Relaxed point defects in Na2PbC4O8 (C2/c)

Each is one defect in a periodic cell, named by the atoms that it adds and removes. Nearby atoms may have rearranged, and its site needn't be the most stable one. Unless it was free, the lattice is the bulk crystal's, which may come from another functional.

C in place of one O atom (C25Na12O47Pb6, charge -2), loosely relaxed in r2SCAN:
90
Lattice="-5.2204 8.3346 0.1451 -5.2204 -8.3346 0.1451 -4.6294 0 12.9345" pbc="T T T"
Na -3.511 -2.697 0.702
Na -3.458 2.868 0.706
Na -8.678 0.105 0.799
O -5.595 -1.574 0.881
O -5.6 3.954 1.016
O -5.546 -7.241 1.112
O -8.414 -3.17 1.41
O -3.165 -0.447 1.352
C -5.573 -0.494 1.516
O -8.393 2.374 1.525
C -5.573 5.079 1.571
C -5.558 -6.106 1.659
C -4.188 -5.385 1.845
C -4.183 0.154 1.788
C -9.403 -2.596 1.926
O -6.586 0.146 1.923
O -6.595 5.734 1.94
O -6.597 -5.503 2.05
O -4.205 -4.262 2.424
O -4.167 1.261 2.397
O -9.371 -1.511 2.58
Pb -6.332 7.709 3.323
Pb -6.468 -3.486 3.449
Pb -6.272 2.119 3.413
O -8.667 -4.418 4.12
O -3.239 -1.379 4.186
O -8.609 1.334 4.364
C -3.266 -2.51 4.759
O -6.195 0.147 4.805
O -6.082 5.72 4.764
C -8.596 -5.439 4.895
C -8.611 0.223 4.959
O -6.257 -4.983 5.087
O -4.45 2.276 5.109
C -7.126 5.099 5.127
O -4.291 -3.077 5.196
C -7.235 -0.484 5.151
O -9.626 -0.362 5.431
C -7.289 -5.733 5.545
O -7.239 -1.63 5.666
O -7.145 3.972 5.681
Na -3.978 0.163 5.963
Na -9.327 2.949 5.992
Na -9.277 -2.669 6.101
C -7.338 -6.442 6.718
Na -5.773 -2.952 7.04
Na -5.681 2.651 7.271
O -7.863 7.054 7.418
O -7.857 1.571 7.475
Na -11.029 -0.126 7.593
O -7.82 -3.729 7.704
O -5.442 0.384 7.791
C -6.572 -5.857 7.903
O -10.628 3.223 7.871
O -10.717 -2.485 8.018
C -7.83 0.444 8.028
C -7.895 5.945 8.008
C -7.832 -4.915 8.173
C -6.44 -0.204 8.285
O -8.951 5.333 8.331
C -6.536 5.252 8.295
O -8.85 -0.234 8.359
O -8.846 -5.352 8.824
O -6.423 -1.292 8.92
O -6.576 4.141 8.87
O -11.63 1.581 9.121
Pb -9.137 3.266 9.616
Pb -8.452 -7.521 9.707
Pb -8.644 -2.226 9.803
O -5.655 1.475 10.633
O -10.893 -1.286 10.687
O -11.044 4.296 10.785
O -8.563 5.343 11.203
O -8.472 -0.171 11.26
C -5.656 2.547 11.295
C -10.877 -0.219 11.359
C -10.955 5.391 11.413
O -8.471 -5.81 11.506
C -9.501 0.446 11.643
C -9.541 6.004 11.633
C -9.502 -5.105 11.686
O -6.717 -2.33 11.762
O -6.648 3.087 11.848
O -11.889 0.344 11.858
O -9.502 -3.921 12.124
Na -6.35 -0.073 12.281
O -9.51 1.537 12.271
O -9.494 7.091 12.269
Na -11.661 -2.921 12.363
Na -11.58 2.62 12.512

C in place of one O atom (C25Na12O47Pb6, charge -4), loosely relaxed in r2SCAN:
90
Lattice="-5.2204 8.3346 0.1451 -5.2204 -8.3346 0.1451 -4.6294 0 12.9345" pbc="T T T"
Na -3.421 2.93 0.635
Na -3.439 -2.929 0.824
O -5.677 -6.957 0.897
Na -8.725 0.131 0.925
O -5.478 4.01 0.875
O -5.478 -1.706 0.984
O -8.359 -3.068 1.43
O -3.071 -0.609 1.403
C -5.555 -5.851 1.505
C -5.467 -0.579 1.563
C -8.284 2.4 1.633
C -5.502 5.06 1.572
C -4.071 0.095 1.743
O -6.592 -5.152 1.818
C -4.188 -5.324 1.897
C -9.375 -2.564 1.972
O -6.483 0.031 1.974
O -6.548 5.602 2.031
O -4.031 1.268 2.177
O -9.394 -1.494 2.644
O -4.264 -4.185 2.672
Pb -6.616 2.334 3.16
Pb -6.21 -3.36 3.377
Pb -6.404 7.546 3.543
O -8.548 -4.259 4.345
O -8.54 1.227 4.415
O -3.298 -1.448 4.477
O -6.115 -5.419 4.727
O -6.16 5.674 4.939
C -8.512 -5.346 4.987
O -6.154 0.029 4.978
C -8.551 0.125 5.015
C -7.144 -6.05 5.104
C -8.525 5.73 5.2
C -7.194 -0.568 5.319
C -7.224 5.031 5.338
O -4.378 -3.164 5.461
O -9.598 -0.445 5.45
O -4.244 2.456 5.46
O -7.12 -7.195 5.634
O -7.202 3.79 5.639
O -7.265 -1.673 5.936
Na -4.069 0.167 5.93
Na -9.275 2.874 5.931
Na -9.319 -2.75 6.054
Na -5.822 2.675 7.105
Na -5.797 -2.864 7.271
Na -11.011 -0.071 7.315
O -7.912 1.608 7.489
O -7.921 -3.939 7.636
O -7.91 7.486 7.683
O -10.666 -2.245 7.937
O -5.516 0.435 7.912
O -10.738 3.134 7.88
C -7.834 6.197 7.993
C -7.885 -5.109 8.104
C -7.908 0.509 8.092
C -6.592 5.524 8.116
O -8.903 -5.796 8.424
C -6.535 -0.163 8.354
C -11.729 2.567 8.42
O -8.943 5.578 8.417
O -8.947 -0.101 8.483
O -6.575 4.289 8.598
O -6.53 -1.263 8.967
O -11.688 1.473 9.059
Pb -8.604 3.638 9.597
Pb -8.66 -7.844 9.688
Pb -8.858 -2.167 9.729
O -5.703 1.456 10.622
O -10.898 4.336 10.7
O -10.91 -1.312 10.801
O -8.48 -5.72 11.203
C -5.673 2.582 11.184
O -8.484 -0.203 11.304
O -8.465 5.45 11.295
C -10.885 -0.193 11.398
C -10.888 5.383 11.404
C -9.506 -5.068 11.521
C -9.501 0.478 11.619
O -6.682 3.214 11.609
C -9.507 6.06 11.668
O -6.664 -2.413 11.802
O -11.896 0.39 11.856
O -9.516 -3.895 11.989
O -9.494 1.621 12.134
O -9.516 7.163 12.272
Na -6.377 -0.109 12.405
Na -11.609 2.664 12.441
Na -11.568 -2.907 12.526

C in place of one O atom (C25Na12O47Pb6, charge +3, atomic moments summing to 0.6 μB), loosely relaxed in r2SCAN:
90
Lattice="-5.2204 8.3346 0.1451 -5.2204 -8.3346 0.1451 -4.6294 0 12.9345" pbc="T T T"
Na -3.595 -2.68 0.532
Na -3.491 2.954 0.728
Na -8.726 0.124 0.815
O -5.642 -1.632 1.045
O -5.602 3.987 1.096
O -5.601 -7.36 1.45
O -8.458 2.408 1.382
O -3.185 -0.495 1.456
C -5.606 -0.493 1.554
C -5.633 5.124 1.596
C -4.241 -5.363 1.741
C -5.606 -6.133 1.767
C -4.218 0.173 1.817
O -6.723 5.779 1.784
O -8.469 -3.141 1.88
O -6.619 0.188 1.907
O -6.628 -5.497 2.148
C -9.524 -2.528 2.161
O -4.26 -4.215 2.268
O -4.193 1.292 2.365
O -9.61 -1.397 2.738
Pb -6.639 7.571 3.071
Pb -6.373 2.149 3.188
Pb -6.36 -3.401 3.341
O -8.726 1.371 3.898
O -3.328 -1.479 3.974
O -8.079 -4.739 4.517
O -6.101 5.775 4.559
C -3.267 -2.505 4.74
C -8.75 0.504 4.738
C -6.317 -6.326 4.828
C -7.808 -5.94 4.807
O -6.417 0.267 4.828
C -11.127 0.607 4.874
O -5.462 -5.463 5.04
O -3.356 1.504 5.063
C -7.094 5.157 5.066
C -7.496 -0.304 5.158
O -9.936 0.135 5.339
O -4.255 -2.944 5.361
O -7.641 -1.412 5.703
O -7.024 4.082 5.699
Na -4.348 -0.251 5.951
Na -9.351 -2.959 6.052
Na -9.022 3.396 6.656
Na -5.87 -2.831 7.432
Na -5.841 2.69 7.379
O -7.908 1.648 7.509
O -7.922 7.12 7.536
O -7.914 -3.887 7.579
O -5.521 0.403 7.813
O -10.727 -2.498 7.933
C -7.914 -5.044 8.063
Na -11.091 -0.244 8.106
C -7.903 0.534 8.091
O -10.737 3.234 8.117
C -7.898 5.985 8.08
O -8.939 -5.756 8.278
C -6.531 -0.142 8.335
C -6.515 5.317 8.337
C -6.544 -5.675 8.408
O -8.919 5.3 8.39
O -8.922 -0.105 8.467
O -6.512 -1.212 9.005
O -6.512 4.268 9.041
O -11.774 1.591 9.228
Pb -8.791 -7.64 9.824
Pb -8.695 -2.12 9.854
Pb -8.731 3.417 10.007
O -10.998 -1.118 10.542
O -5.772 1.546 10.644
O -10.93 4.31 10.775
O -8.561 -5.645 11.178
C -10.987 -0.118 11.322
C -5.736 2.64 11.276
O -8.586 -0.213 11.413
C -10.937 5.405 11.401
O -8.531 5.382 11.417
C -9.582 -4.992 11.538
O -6.743 -2.34 11.684
C -9.602 0.492 11.68
C -9.563 6.053 11.722
O -6.716 3.189 11.848
O -12.002 0.399 11.856
O -9.567 -3.827 12.011
Na -6.433 -0.081 12.177
O -9.579 1.619 12.243
Na -11.6 -2.775 12.27
Na -11.696 2.693 12.345
O -9.559 7.165 12.304

C in place of one O atom (C25Na12O47Pb6, charge +1, atomic moments summing to 0.7 μB), loosely relaxed in r2SCAN:
90
Lattice="-5.2204 8.3346 0.1451 -5.2204 -8.3346 0.1451 -4.6294 0 12.9345" pbc="T T T"
Na -3.55 -2.668 0.607
Na -8.768 0.087 0.839
Na -3.417 2.845 0.766
O -5.592 -7.119 0.969
O -5.685 -1.643 0.99
O -5.524 3.79 1.122
O -3.28 -0.415 1.217
O -8.371 2.398 1.405
C -5.659 -0.515 1.525
C -5.542 -6.018 1.571
C -5.568 4.973 1.553
C -4.154 -5.336 1.744
O -8.382 -3.279 1.696
C -4.284 0.169 1.71
O -6.633 5.629 1.727
O -6.682 0.14 1.901
C -4.206 5.675 1.877
O -6.546 -5.407 2.047
O -4.125 -4.231 2.347
O -4.264 1.277 2.311
O -9.474 -1.521 2.566
Pb -6.571 7.666 3.028
Pb -6.412 2.141 3.137
Pb -6.307 -3.483 3.443
O -8.851 1.283 3.888
O -3.357 -1.517 3.981
O -8.103 -4.673 4.586
O -6.099 5.793 4.641
C -3.267 -2.475 4.806
C -8.829 0.508 4.827
O -5.482 -5.215 4.905
O -6.485 0.262 4.854
C -6.327 -6.184 5.049
C -7.816 -5.861 4.966
C -7.092 5.177 5.125
C -7.564 -0.292 5.213
O -3.427 1.611 5.163
C -11.16 0.845 5.34
O -4.222 -2.856 5.532
O -9.915 0.31 5.625
O -7.696 -1.387 5.798
O -7.032 4.088 5.756
Na -4.354 -0.245 5.867
Na -9.33 -3.032 5.979
Na -9.068 3.352 6.577
Na -5.851 -2.842 7.338
Na -5.83 2.663 7.335
O -7.909 -3.9 7.592
O -7.912 1.689 7.625
O -7.927 7.174 7.633
O -5.542 0.371 7.787
O -10.74 -2.458 7.949
Na -11.06 -0.178 7.86
C -7.908 -5.056 8.079
C -7.914 0.541 8.14
O -10.73 3.247 8.141
C -7.905 6.027 8.152
O -8.936 -5.757 8.314
C -6.551 -0.174 8.31
C -6.524 5.332 8.34
O -8.939 -0.095 8.51
C -11.754 2.643 8.547
O -8.927 5.368 8.506
O -6.545 -1.271 8.934
O -6.514 4.249 8.988
O -11.758 1.548 9.18
Pb -8.78 -7.679 9.822
Pb -8.728 -2.143 9.85
Pb -8.73 3.42 10.02
O -5.77 1.544 10.56
O -10.999 -1.247 10.664
O -10.956 4.285 10.821
O -8.55 -5.682 11.197
C -5.734 2.613 11.231
C -10.987 -0.182 11.346
O -8.574 -0.19 11.289
C -10.962 5.407 11.398
O -8.554 5.368 11.442
C -9.574 -5.041 11.573
O -6.767 -2.314 11.648
C -9.6 0.475 11.609
C -9.585 6.067 11.68
O -11.996 0.382 11.845
O -6.727 3.164 11.783
O -9.56 -3.908 12.116
O -9.582 1.612 12.147
Na -6.452 -0.041 12.227
O -9.581 7.227 12.154
Na -11.668 2.668 12.399
Na -11.654 -2.875 12.478

C in place of one O atom (C25Na12O47Pb6, charge -1, atomic moments summing to 0.6 μB), loosely relaxed in r2SCAN:
90
Lattice="-5.2204 8.3346 0.1451 -5.2204 -8.3346 0.1451 -4.6294 0 12.9345" pbc="T T T"
Na -3.495 -2.663 0.693
Na -3.481 2.873 0.675
Na -8.672 0.084 0.852
O -5.591 -1.573 0.954
O -5.598 3.955 1.02
O -5.542 -7.218 1.097
O -8.402 -3.183 1.449
O -3.161 -0.42 1.373
O -8.373 2.37 1.548
C -5.552 -6.068 1.605
C -5.565 -0.477 1.564
C -5.569 5.079 1.575
C -4.176 -5.372 1.83
C -4.174 0.174 1.827
O -6.591 -5.42 1.924
O -6.588 5.741 1.938
C -9.398 -2.602 1.951
O -6.584 0.164 1.962
O -4.192 -4.243 2.4
O -4.159 1.27 2.455
O -9.367 -1.52 2.605
Pb -6.419 -3.443 3.327
Pb -6.336 7.68 3.347
Pb -6.317 2.108 3.418
O -8.63 -4.357 4.187
O -3.273 -1.411 4.195
O -8.581 1.312 4.345
O -6.136 -5.225 4.797
C -3.299 -2.54 4.773
O -6.175 0.151 4.834
O -6.111 5.707 4.776
C -8.544 -5.377 4.938
C -8.59 0.207 4.956
C -7.151 5.082 5.142
O -4.325 -3.109 5.212
C -7.215 -0.491 5.174
O -4.329 2.33 5.259
C -7.155 -5.752 5.416
O -9.61 -0.368 5.423
O -7.219 -1.631 5.698
O -7.161 3.955 5.696
Na -4.053 0.086 5.932
Na -9.29 2.925 6.031
Na -9.298 -2.655 6.098
C -7.048 -6.498 6.557
Na -5.813 -2.911 7.141
Na -5.757 2.66 7.281
O -7.864 1.579 7.501
O -7.883 7.109 7.464
Na -10.996 -0.165 7.631
O -7.89 -3.815 7.653
O -5.444 0.378 7.804
C -6.601 -5.889 7.929
O -10.69 3.205 7.886
O -10.733 -2.473 8.026
C -7.914 5.982 8.021
C -7.89 -5.002 8.095
C -7.833 0.453 8.057
C -6.444 -0.205 8.298
C -6.556 5.281 8.306
O -8.969 5.353 8.322
O -8.851 -0.217 8.405
O -8.927 -5.553 8.593
O -6.432 -1.297 8.929
O -6.604 4.174 8.893
O -11.713 1.528 9.098
Pb -9.075 3.323 9.648
Pb -8.524 -7.608 9.82
Pb -8.646 -2.175 9.845
O -5.654 1.479 10.639
O -10.906 -1.269 10.711
O -11.038 4.311 10.771
O -8.562 5.352 11.197
O -8.48 -0.177 11.292
C -5.673 2.572 11.27
O -8.475 -5.74 11.413
C -10.889 -0.201 11.382
C -10.953 5.401 11.406
C -9.542 6.012 11.633
C -9.52 -5.067 11.65
C -9.51 0.459 11.655
O -6.718 -2.321 11.753
O -6.678 3.117 11.788
O -11.899 0.364 11.885
O -9.527 -3.898 12.121
Na -6.351 -0.069 12.312
O -9.512 1.564 12.255
O -9.487 7.096 12.271
Na -11.67 -2.904 12.364
Na -11.591 2.652 12.499

C in place of one O atom (C25Na12O47Pb6, charge -3, atomic moments summing to 1.8 μB), loosely relaxed in r2SCAN:
90
Lattice="-5.2204 8.3346 0.1451 -5.2204 -8.3346 0.1451 -4.6294 0 12.9345" pbc="T T T"
Na -3.434 2.898 0.663
Na -3.459 -2.794 0.765
Na -8.682 0.105 0.863
O -5.501 3.994 0.919
O -5.556 -7.065 0.985
O -5.527 -1.655 0.961
O -3.14 -0.461 1.382
O -8.355 -3.144 1.487
C -5.536 -5.953 1.59
C -5.536 -0.554 1.566
C -8.281 2.488 1.6
C -5.521 5.065 1.577
C -4.167 0.16 1.774
C -4.208 -5.29 1.892
O -6.603 -5.347 1.951
C -9.368 -2.586 1.985
O -6.573 0.033 1.985
O -6.56 5.647 2.001
O -4.19 1.312 2.28
O -4.274 -4.134 2.562
O -9.369 -1.507 2.638
Pb -6.542 2.153 3.243
Pb -6.298 -3.454 3.453
Pb -6.392 7.61 3.524
O -3.323 -1.485 4.328
O -8.596 1.239 4.371
O -8.525 -4.264 4.505
O -6.122 -5.459 4.828
O -6.175 0.119 4.836
O -6.155 5.683 4.907
C -8.573 0.139 4.981
C -8.515 -5.41 5.056
C -8.542 5.709 5.056
C -7.16 -6.113 5.174
C -7.188 -0.507 5.243
C -7.213 5.018 5.231
O -4.373 -3.189 5.349
O -9.589 -0.463 5.433
O -4.303 2.336 5.376
O -7.139 -7.319 5.564
O -7.191 3.803 5.602
O -7.184 -1.592 5.879
Na -4.075 0.092 5.904
Na -9.293 2.874 6.02
Na -9.284 -2.712 6.11
Na -5.781 2.688 7.149
Na -5.799 -2.857 7.256
Na -11.02 -0.077 7.351
O -7.909 1.595 7.492
O -7.909 7.355 7.621
O -7.91 -3.783 7.683
O -5.503 0.424 7.845
O -10.675 3.25 7.949
O -10.704 -2.304 7.982
C -7.867 6.135 8.029
C -7.834 -5.019 8.07
C -7.889 0.477 8.065
C -6.538 -5.666 8.225
C -6.574 5.445 8.196
C -6.504 -0.165 8.336
O -8.912 -5.692 8.393
O -8.913 -0.18 8.411
O -8.948 5.502 8.387
O -6.581 4.257 8.705
O -11.709 1.492 8.93
O -6.484 -1.244 8.986
Pb -8.755 3.547 9.636
Pb -8.603 -7.626 9.654
Pb -8.746 -2.224 9.733
O -5.665 1.487 10.638
O -10.91 4.34 10.743
O -10.891 -1.296 10.784
O -8.459 -5.677 11.245
C -5.653 2.598 11.233
O -8.459 -0.18 11.281
O -8.474 5.424 11.279
C -10.867 -0.188 11.388
C -10.885 5.409 11.415
C -9.494 -5.037 11.572
C -9.48 0.483 11.611
O -6.66 3.188 11.711
C -9.494 6.058 11.672
O -6.664 -2.366 11.788
O -11.872 0.399 11.87
O -9.51 -3.877 12.064
O -9.474 1.619 12.153
O -9.481 7.144 12.303
Na -6.353 -0.077 12.369
Na -11.56 2.693 12.391
Na -11.592 -2.889 12.474

O in place of one Na atom (C24Na11O49Pb6, charge +1, atomic moments summing to 1.7 μB), loosely relaxed in r2SCAN:
90
Lattice="-5.2204 8.3346 0.1451 -5.2204 -8.3346 0.1451 -4.6294 0 12.9345" pbc="T T T"
Na -3.369 -2.769 0.765
Na -3.452 2.834 0.797
O -5.51 -1.661 0.948
O -5.568 -7.126 0.961
O -5.536 3.922 1.091
O -7.746 -0.372 1.287
O -3.139 -0.397 1.417
O -8.327 -3.239 1.511
C -5.465 -0.577 1.478
C -5.554 -6.057 1.6
O -8.355 2.489 1.567
C -5.494 5.059 1.613
O -6.591 0.174 1.757
C -4.185 -5.339 1.866
C -4.166 0.168 1.859
O -6.502 5.77 1.915
O -6.594 -5.462 2.045
C -9.311 -2.677 2.063
O -4.24 -4.235 2.5
O -4.27 1.236 2.503
O -9.261 -1.694 2.843
Pb -6.41 -3.509 3.43
Pb -6.256 7.673 3.374
Pb -6.432 2.292 3.593
O -3.309 -1.477 4.156
O -8.661 -4.362 4.295
O -8.579 1.366 4.418
O -6.179 0.167 4.733
C -3.333 -2.577 4.776
O -6.142 5.692 4.817
O -6.22 -5.381 4.935
C -8.631 -5.434 4.953
C -8.576 0.233 4.982
C -7.184 5.057 5.139
C -7.239 -6.078 5.223
C -7.198 -0.463 5.156
O -4.35 -3.139 5.259
O -4.421 2.31 5.29
O -9.589 -0.357 5.44
O -7.191 3.889 5.63
O -7.216 -7.221 5.736
O -7.175 -1.577 5.728
Na -4.087 0.032 5.886
Na -9.258 -2.651 5.984
Na -9.31 2.916 6.086
Na -5.776 -2.859 7.157
Na -5.791 2.664 7.248
Na -11.02 -0.134 7.345
O -7.87 -3.898 7.496
O -7.863 1.628 7.566
O -7.897 7.177 7.571
O -5.455 0.393 7.913
O -10.694 -2.398 7.955
O -10.714 3.215 8.014
C -7.895 -5.016 8.063
C -7.861 0.488 8.097
C -7.876 6.023 8.057
C -6.482 -0.206 8.342
O -8.894 5.321 8.34
C -6.486 5.361 8.29
O -8.896 -0.16 8.433
C -11.733 2.609 8.43
O -8.932 -5.623 8.451
O -6.497 -1.326 8.92
O -6.471 4.266 8.924
O -11.748 1.477 8.984
Pb -8.705 -2.132 9.817
Pb -8.665 3.429 9.814
Pb -8.682 -7.564 9.953
O -10.916 -1.241 10.638
O -5.695 1.573 10.58
O -10.857 4.171 10.896
O -8.483 5.503 11.11
C -10.891 -0.133 11.234
C -5.699 2.649 11.243
O -8.498 -5.627 11.317
O -8.479 -0.234 11.326
C -9.548 6.137 11.332
C -10.893 5.329 11.395
O -9.666 7.377 11.509
O -11.889 0.561 11.57
C -9.544 -4.995 11.653
C -9.495 0.441 11.662
O -6.723 3.211 11.713
O -6.661 -2.439 11.774
O -9.569 -3.864 12.19
O -9.483 1.495 12.337
Na -6.355 -0.086 12.363
Na -11.71 -2.816 12.47
Na -11.616 2.633 12.626

O in place of one Na atom (C24Na11O49Pb6, charge -1), loosely relaxed in r2SCAN:
90
Lattice="-5.2204 8.3346 0.1451 -5.2204 -8.3346 0.1451 -4.6294 0 12.9345" pbc="T T T"
Na -3.425 -2.63 0.555
Na -3.47 2.858 0.665
O -5.581 4.004 0.838
O -5.505 -1.655 0.881
O -5.504 -7.017 1.015
O -3.116 -0.373 1.244
O -7.907 1.645 1.416
O -8.385 -3.232 1.516
C -5.562 5.08 1.477
C -5.595 -5.949 1.64
O -8.341 3.022 1.608
C -5.464 -0.683 1.67
C -4.153 0.147 1.73
O -6.58 5.758 1.819
C -4.342 -5.055 1.885
C -4.181 5.648 1.89
O -6.656 -5.39 2.051
O -4.482 -3.915 2.349
O -4.216 1.288 2.274
O -6.394 -0.342 2.45
O -9.369 -1.779 2.899
Pb -6.441 1.862 3.305
Pb -6.667 -3.296 3.432
Pb -6.302 7.64 3.363
O -3.353 -1.454 4.15
O -8.701 -4.345 4.333
O -8.662 1.246 4.395
C -3.389 -2.561 4.762
O -6.204 5.678 4.768
O -6.215 -5.325 4.865
C -8.619 -5.44 4.964
C -8.66 0.147 5.013
O -6.256 0.183 5.124
C -7.204 -6.048 5.174
O -4.414 -3.115 5.232
C -7.244 5.065 5.155
C -7.286 -0.515 5.318
O -4.368 2.289 5.334
O -9.686 -0.449 5.443
O -7.146 -7.198 5.682
O -7.302 -1.691 5.771
O -7.251 3.969 5.763
Na -9.366 -2.75 6.011
Na -4.05 0.078 5.954
Na -9.32 2.904 6.051
Na -5.805 -2.912 7.172
Na -5.803 2.615 7.178
Na -11.029 -0.148 7.364
O -7.893 -3.961 7.482
O -7.899 7.111 7.486
O -7.901 1.587 7.563
O -10.716 -2.436 7.935
O -5.475 0.392 7.897
O -10.704 3.172 7.945
C -7.884 -5.089 8.042
C -7.885 5.982 8.034
C -7.879 0.445 8.09
C -6.486 -0.216 8.325
C -6.501 5.317 8.274
O -8.903 -5.725 8.426
O -8.903 -0.23 8.408
C -11.717 2.569 8.395
O -8.913 5.323 8.372
O -6.479 -1.345 8.897
O -6.485 4.224 8.906
O -11.702 1.449 8.972
Pb -8.664 -2.226 9.812
Pb -8.681 3.361 9.825
Pb -8.656 -7.707 9.952
O -10.826 -1.358 10.675
O -5.678 1.486 10.656
O -10.899 4.194 10.703
C -10.808 -0.223 11.243
O -8.469 5.336 11.206
O -8.471 -5.72 11.299
O -8.395 -0.276 11.25
C -5.665 2.592 11.262
C -10.882 5.305 11.306
C -9.513 6.009 11.484
C -9.505 -5.067 11.625
O -6.668 -2.443 11.636
O -11.814 0.428 11.599
C -9.42 0.403 11.554
O -6.671 3.193 11.726
O -9.522 7.191 11.888
O -9.504 -3.916 12.129
O -9.408 1.539 12.092
Na -6.282 -0.111 12.349
Na -11.562 2.56 12.434
Na -11.633 -2.82 12.474

O in place of one Na atom (C24Na11O49Pb6, charge +2, atomic moments summing to 2.4 μB), loosely relaxed in r2SCAN:
90
Lattice="-5.2204 8.3346 0.1451 -5.2204 -8.3346 0.1451 -4.6294 0 12.9345" pbc="T T T"
Na -3.356 -2.641 0.649
Na -3.549 2.862 0.695
O -5.543 -7.186 0.897
O -5.486 -1.638 0.985
O -5.596 3.932 1.052
O -7.713 -0.375 1.313
O -3.104 -0.295 1.355
C -5.74 -6.178 1.536
C -5.433 -0.542 1.485
O -8.326 2.45 1.52
O -8.365 -3.29 1.558
C -5.541 5.051 1.611
O -6.573 0.207 1.76
C -4.137 0.23 1.827
C -4.013 -5.245 1.851
O -6.545 5.756 1.945
O -6.64 -5.522 2.037
C -9.35 -2.709 2.092
O -4.225 -4.199 2.445
O -4.248 1.293 2.481
O -9.306 -1.738 2.892
Pb -6.286 7.614 3.451
Pb -6.515 -3.41 3.57
Pb -6.322 2.265 3.686
O -3.329 -1.486 4.154
O -8.673 -4.327 4.369
O -8.539 1.375 4.435
O -6.153 0.127 4.748
C -3.354 -2.585 4.773
O -6.223 -5.353 4.922
O -6.16 5.693 4.859
C -8.627 -5.422 4.992
C -8.557 0.236 4.987
C -7.193 -0.498 5.118
C -7.231 -6.056 5.24
O -4.384 -3.164 5.213
C -7.203 5.053 5.17
O -4.413 2.294 5.305
O -9.574 -0.342 5.448
O -7.191 -1.665 5.594
O -7.202 3.889 5.663
O -7.187 -7.196 5.752
Na -4.048 0.031 5.94
Na -9.299 -2.638 6.062
Na -9.315 2.904 6.106
Na -5.76 -2.868 7.202
Na -5.789 2.675 7.32
Na -11.009 -0.112 7.381
O -7.86 -3.912 7.486
O -7.859 1.637 7.593
O -7.888 7.199 7.622
O -5.451 0.385 7.911
O -10.688 -2.38 7.981
O -10.705 3.205 8.02
C -7.884 -5.023 8.067
C -7.859 0.488 8.104
C -7.862 6.032 8.083
C -6.482 -0.212 8.335
O -8.882 5.323 8.335
C -6.475 5.376 8.323
O -8.892 -0.167 8.427
C -11.723 2.611 8.45
O -8.919 -5.634 8.455
O -6.503 -1.341 8.893
O -11.73 1.491 9.029
O -6.455 4.285 8.961
Pb -8.728 -2.16 9.792
Pb -8.656 3.423 9.795
Pb -8.668 -7.576 9.949
O -10.942 -1.268 10.647
O -5.677 1.588 10.551
O -10.851 4.194 10.843
O -8.467 5.5 11.13
C -10.922 -0.159 11.235
C -5.679 2.648 11.239
O -8.482 -5.636 11.316
O -8.514 -0.255 11.307
C -9.532 6.142 11.304
C -10.88 5.347 11.35
O -9.653 7.39 11.445
C -9.528 0.424 11.638
O -11.922 0.529 11.583
C -9.525 -5.007 11.668
O -6.65 -2.419 11.723
O -6.699 3.181 11.748
Na -6.398 -0.093 12.196
O -9.543 -3.899 12.251
O -9.511 1.497 12.283
Na -11.703 -2.833 12.505
Na -11.584 2.647 12.505

O in place of one Na atom (C24Na11O49Pb6, charge -2, atomic moments summing to 0.7 μB), loosely relaxed in r2SCAN:
90
Lattice="-5.2204 8.3346 0.1451 -5.2204 -8.3346 0.1451 -4.6294 0 12.9345" pbc="T T T"
Na -3.465 -2.686 0.613
O -5.553 -1.614 0.85
Na -3.448 2.851 0.761
O -5.564 4.014 0.877
O -5.593 -7.225 1.184
O -3.16 -0.393 1.288
O -8.435 2.905 1.317
O -8.365 -3.2 1.488
O -7.864 1.538 1.458
C -5.539 5.125 1.459
C -5.593 -6.041 1.664
C -5.513 -0.67 1.679
O -6.552 5.835 1.74
C -4.413 -5.203 1.77
C -4.198 0.14 1.763
C -9.376 -2.642 2.01
O -6.688 -5.485 2.122
O -4.464 -4.007 2.266
O -4.258 1.277 2.311
O -6.431 -0.356 2.48
O -9.352 -1.709 2.847
Pb -6.523 -3.432 3.327
Pb -6.523 1.927 3.287
Pb -6.27 7.736 3.257
O -3.349 -1.458 4.141
O -8.66 -4.374 4.3
O -8.664 1.256 4.461
O -6.182 5.664 4.709
C -3.363 -2.56 4.756
O -6.184 -5.349 4.936
C -8.591 -5.449 4.96
C -8.65 0.14 5.047
O -6.252 0.21 5.138
C -7.211 5.076 5.138
C -7.186 -6.069 5.199
O -4.378 -3.118 5.252
C -7.267 -0.505 5.343
O -4.342 2.305 5.358
O -9.67 -0.478 5.456
O -7.149 -7.221 5.706
O -7.266 -1.667 5.824
O -7.216 3.999 5.793
Na -9.333 -2.768 5.937
Na -4.057 0.062 5.9
Na -9.287 2.923 6.048
Na -5.796 -2.911 7.137
Na -5.788 2.63 7.141
Na -11.031 -0.17 7.33
O -7.881 -3.961 7.475
O -7.91 7.101 7.488
O -7.88 1.626 7.6
O -10.719 -2.45 7.911
O -5.468 0.421 7.931
C -7.877 -5.082 8.046
O -10.695 3.174 7.979
C -7.888 5.972 8.031
C -7.869 0.475 8.108
C -6.481 -0.198 8.342
C -6.5 5.31 8.265
O -8.901 -5.704 8.441
O -8.899 -0.19 8.418
C -11.715 2.565 8.401
O -8.911 5.308 8.376
O -6.474 -1.332 8.899
O -6.478 4.227 8.914
O -11.715 1.436 8.958
Pb -8.673 -2.217 9.817
Pb -8.673 3.379 9.841
Pb -8.682 -7.681 9.981
O -10.842 -1.311 10.628
O -10.888 4.175 10.732
O -5.682 1.488 10.779
C -10.815 -0.192 11.223
O -8.477 5.361 11.177
O -8.491 -5.651 11.269
O -8.405 -0.279 11.269
C -10.887 5.297 11.316
C -10.892 -5.708 11.474
C -9.525 6.019 11.476
C -9.527 -4.992 11.588
O -6.678 -2.45 11.63
C -9.426 0.41 11.568
O -11.817 0.467 11.578
O -6.685 3.23 11.775
O -9.537 7.197 11.887
O -9.533 -3.787 11.951
O -9.404 1.538 12.119
Na -6.286 -0.132 12.428
Na -11.658 -2.782 12.466
Na -11.579 2.563 12.487
